Relaxed crystal structures

TmMo6S8 (R-3), relaxed in r2SCAN:
{"group": "R-3", "cell": {"a": 9.117, "c": 11.252}, "sites": [["Tm", "3a", 0, 0, 0], ["Mo", "18f", 0.0185, 0.176, 0.4018], ["S", "6c", 0, 0, 0.2363], ["S", "18f", 0.0034, 0.6213, 0.7486]]}

PuMo6S8 (R-3), relaxed in r2SCAN:
{"group": "R-3", "cell": {"a": 9.148, "c": 11.401}, "sites": [["Pu", "3a", 0, 0, 0], ["Mo", "18f", 0.017, 0.1752, 0.403], ["S", "6c", 0, 0, 0.241], ["S", "18f", 0.0002, 0.6229, 0.7491]]}

CeMo6Se8 (R-3), relaxed in r2SCAN:
{"group": "R-3", "cell": {"a": 9.557, "c": 12.01}, "sites": [["Ce", "3a", 0, 0, 0], ["Mo", "18f", 0.0154, 0.1678, 0.408], ["Se", "6c", 0, 0, 0.2416], ["Se", "18f", 0.0013, 0.6283, 0.7491]]}

LaMo6Se6S2 (R-3), relaxed in PBEsol:
{"group": "R-3", "cell": {"a": 9.401, "c": 11.614}, "sites": [["La", "3a", 0, 0, 0], ["Mo", "18f", 0.0165, 0.1703, 0.403], ["S", "6c", 0, 0, 0.2451], ["Se", "18f", 0.0036, 0.63, 0.7518]]}

NpMo6S8 (R-3), relaxed in r2SCAN:
{"group": "R-3", "cell": {"a": 9.146, "c": 11.438}, "sites": [["Np", "3a", 0, 0, 0], ["Mo", "18f", 0.0167, 0.1749, 0.4034], ["S", "6c", 0, 0, 0.2415], ["S", "18f", 0.0003, 0.6234, 0.7495]]}

CeMo6Se6S2 (R-3), relaxed in PBEsol:
{"group": "R-3", "cell": {"a": 9.343, "c": 11.482}, "sites": [["Ce", "3a", 0, 0, 0], ["Mo", "18f", 0.0187, 0.1722, 0.4018], ["S", "6c", 0, 0, 0.2414], ["Se", "18f", 0.008, 0.6287, 0.7517]]}

PuMo6Se8 (R-3), relaxed in r2SCAN:
{"group": "R-3", "cell": {"a": 9.506, "c": 11.979}, "sites": [["Pu", "3a", 0, 0, 0], ["Mo", "18f", 0.0164, 0.169, 0.4075], ["Se", "6c", 0, 0, 0.2408], ["Se", "18f", 0.0042, 0.6284, 0.7496]]}
